Relaxed structures: Fm-3m RbBr(110) on Fm-3m Ba2MgWO6(110)

3 cells of RbBr(110) on 2 of Ba2MgWO6(110), with [1-1-2] along [001]; the film is strained by −3.8% and −3.8% in the plane and +3.2% along its normal. The learned potential PET-MAD placed the film on the substrate, for up to three pairs of terminations. DFT then relaxed up to 6 Å on each side of the interface, with the rest of the substrate held and the rest of the film rigid, and the same atoms of each slab alone.

The interface (28 Ba, 24 Br, 14 Mg, 84 O, 24 Rb and 14 W atoms), relaxed in r2SCAN+rVV10:
188
Lattice="0 8.0757 0 -11.4208 0 0 0 0 53.76" pbc="T T F"
O -10.012 4.038 7.117
O -7.122 4.038 7.117
O -4.301 4.038 7.117
O -1.412 4.038 7.117
W -5.711 4.04 8.22
W -0.001 4.04 8.22
O -5.714 2.029 8.366
O -0.003 2.029 8.366
Ba -8.566 2.199 8.401
Ba -2.855 2.199 8.401
Ba -8.565 5.879 8.403
Ba -2.855 5.879 8.403
O -5.712 6.047 8.363
O -0.002 6.047 8.363
Mg -5.712 0.002 8.693
Mg -0.001 0.002 8.693
O -10.054 4.038 9.773
O -7.079 4.039 9.772
O -4.343 4.038 9.773
O -1.368 4.039 9.772
O -9.88 8.074 9.842
O -7.253 8.073 9.841
O -4.169 8.074 9.842
O -1.543 8.073 9.841
Ba -5.709 2.101 11.213
Ba 0.001 2.101 11.213
Mg -8.566 4.038 11.23
Mg -2.856 4.038 11.23
Ba -5.71 5.977 11.215
Ba 0.001 5.977 11.215
W -8.565 0.001 11.273
W -2.855 0.001 11.273
O -8.566 1.92 11.254
O -2.856 1.92 11.254
O -8.568 6.156 11.256
O -2.857 6.156 11.256
O -9.93 0 12.611
O -7.201 0 12.611
O -4.22 0 12.611
O -1.49 0 12.611
O -10.056 4.038 12.736
O -7.075 4.038 12.736
O -4.346 4.038 12.736
O -1.365 4.038 12.736
Mg -5.71 0 14.101
Mg 0 0 14.101
Ba -8.566 2.019 14.101
Ba -2.855 2.019 14.101
O -5.71 2.108 14.101
O 0 2.108 14.101
W -5.71 4.038 14.101
W 0 4.038 14.101
O -5.71 5.968 14.101
O 0 5.968 14.101
Ba -8.566 6.057 14.101
Ba -2.855 6.057 14.101
O -10.056 4.038 15.466
O -7.075 4.038 15.466
O -4.346 4.038 15.466
O -1.365 4.038 15.466
O -9.93 0 15.591
O -7.201 0 15.591
O -4.22 0 15.591
O -1.49 0 15.591
W -8.566 0 16.956
W -2.855 0 16.956
O -8.566 1.93 16.956
O -2.855 1.93 16.956
Ba -5.71 2.019 16.956
Ba 0 2.019 16.956
Mg -8.566 4.038 16.956
Mg -2.855 4.038 16.956
O -8.566 6.146 16.956
Ba -5.71 6.057 16.956
O -2.855 6.146 16.956
Ba 0 6.057 16.956
O -9.93 0 18.321
O -7.201 0 18.321
O -4.22 0 18.321
O -1.49 0 18.321
O -10.056 4.038 18.447
O -7.075 4.038 18.447
O -4.346 4.038 18.447
O -1.365 4.038 18.447
Mg -5.71 0 19.811
Mg 0 0 19.811
Ba -8.566 2.019 19.811
Ba -2.855 2.019 19.811
O -5.71 2.108 19.811
O 0 2.108 19.811
W -5.71 4.038 19.811
W 0 4.038 19.811
O -5.71 5.968 19.811
O 0 5.968 19.811
Ba -8.566 6.057 19.811
Ba -2.855 6.057 19.811
O -10.056 4.038 21.176
O -7.075 4.038 21.176
O -4.346 4.038 21.176
O -1.365 4.038 21.176
O -9.934 8.07 21.324
O -7.197 8.074 21.322
O -4.227 0 21.355
O -1.485 0.001 21.357
W -2.857 0.006 22.69
O -8.569 1.922 22.664
O -2.861 1.919 22.681
Ba -5.702 2.078 22.711
Ba -0.003 2.082 22.695
Mg -8.564 4.045 22.69
Mg -2.855 4.032 22.679
Ba -5.712 5.997 22.693
Ba 0.001 5.994 22.706
O -8.557 6.154 22.676
O -2.856 6.156 22.682
W -8.566 8.066 22.654
O -9.887 0.009 24.079
O -7.238 0.017 24.072
O -1.535 0.01 24.127
O -4.34 4.024 24.129
O -1.374 4.036 24.107
O -4.182 8.064 24.123
O -10.024 4.048 24.157
O -7.092 4.006 24.158
Mg -11.385 0.001 25.34
Mg -5.753 0.006 25.335
Ba -8.557 2.106 25.436
O -5.738 5.984 25.448
O -5.644 2.062 25.543
O -0.011 2.102 25.46
Ba -2.829 2.186 25.54
Ba -2.849 5.915 25.454
O -11.413 6.002 25.454
W -11.411 4.033 25.623
W -5.717 4.069 25.628
Ba -8.591 5.953 25.611
O -1.415 4.12 26.744
O -4.31 4.113 26.785
O -7.072 3.943 26.875
O -10.077 4.05 26.89
Br -6.859 7.876 27.833
Br -10.539 0.019 27.9
Rb -5.287 2.478 28.614
Rb -8.776 2.762 28.901
Rb -0.519 5.194 29.025
Br -2.227 2.279 29.387
Rb -7.79 6.818 31.43
Br -6.235 1.588 31.638
Br -9.83 4.191 31.642
Rb -0.264 1.279 31.674
Rb -3.958 4.014 31.742
Br -2.181 6.702 31.705
Br -9.788 0.07 34.143
Rb -4.077 0.07 34.143
Rb -7.884 2.762 34.143
Br -2.174 2.762 34.143
Br -5.981 5.454 34.143
Rb -0.27 5.454 34.143
Br -5.981 1.416 36.645
Rb -0.27 1.416 36.645
Br -9.788 4.108 36.645
Rb -4.077 4.108 36.645
Rb -7.884 6.8 36.645
Br -2.174 6.8 36.645
Br -9.788 0.07 39.147
Rb -4.077 0.07 39.147
Rb -7.884 2.762 39.147
Br -2.174 2.762 39.147
Br -5.981 5.454 39.147
Rb -0.27 5.454 39.147
Br -5.981 1.416 41.648
Rb -0.27 1.416 41.648
Br -9.788 4.108 41.648
Rb -4.077 4.108 41.648
Rb -7.884 6.8 41.648
Br -2.174 6.8 41.648
Br -9.787 0.085 44.184
Rb -4.068 0.074 44.179
Rb -7.875 2.766 44.179
Br -2.173 2.777 44.184
Br -5.98 5.469 44.184
Rb -0.261 5.458 44.179
Br -5.972 1.414 46.62
Rb -0.278 1.423 46.607
Br -9.778 4.106 46.62
Rb -4.084 4.115 46.607
Rb -7.891 6.807 46.607
Br -2.165 6.798 46.62

The strained slab of Fm-3m RbBr(110) alone (24 Br and 24 Rb atoms), relaxed in r2SCAN+rVV10:
48
Lattice="0 8.0757 0 -11.4208 0 0 0 0 30.72" pbc="T T F"
Br -9.77 0.038 6.633
Br -2.166 2.734 6.631
Rb -7.912 2.771 6.644
Br -5.965 5.433 6.63
Rb -4.13 0.087 6.671
Rb -0.324 5.471 6.66
Br -6.02 1.42 9.089
Rb -0.268 1.389 9.069
Br -9.816 4.104 9.068
Rb -4.079 4.086 9.066
Rb -7.881 6.771 9.076
Br -2.212 6.803 9.086
Br -9.806 0.053 11.612
Rb -4.095 0.053 11.612
Rb -7.902 2.745 11.612
Br -2.192 2.745 11.612
Br -5.999 5.437 11.612
Rb -0.288 5.437 11.612
Br -5.999 1.399 14.114
Rb -0.288 1.399 14.114
Br -9.806 4.091 14.114
Rb -4.095 4.091 14.114
Rb -7.902 6.783 14.114
Br -2.192 6.783 14.114
Br -9.806 0.053 16.616
Rb -4.095 0.053 16.616
Rb -7.902 2.745 16.616
Br -2.192 2.745 16.616
Br -5.999 5.437 16.616
Rb -0.288 5.437 16.616
Br -5.999 1.399 19.118
Rb -0.288 1.399 19.118
Br -9.806 4.091 19.118
Rb -4.095 4.091 19.118
Rb -7.902 6.783 19.118
Br -2.192 6.783 19.118
Rb -4.086 0.058 21.648
Rb -7.893 2.75 21.648
Rb -0.279 5.442 21.648
Br -9.805 0.068 21.653
Br -2.191 2.76 21.653
Br -5.998 5.452 21.653
Br -5.99 1.397 24.09
Rb -0.296 1.407 24.076
Br -9.797 4.089 24.09
Rb -4.103 4.099 24.076
Rb -7.91 6.791 24.076
Br -2.183 6.781 24.09
